Relaxed crystal structures

CaAlTaO5 (C2/c), relaxed in PBEsol:
{"group": "C2/c", "cell": {"a": 6.707, "b": 8.923, "c": 7.37, "beta": 114.45}, "sites": [["Ca", "4e", 0, 0.3324, 0.25], ["Al", "4e", 0, 0.6837, 0.25], ["Ta", "4a", 0, 0, 0], ["O", "4e", 0, 0.0748, 0.25], ["O", "8f", 0.1052, 0.2038, 0.6127], ["O", "8f", 0.1909, 0.4427, 0.9137]]}
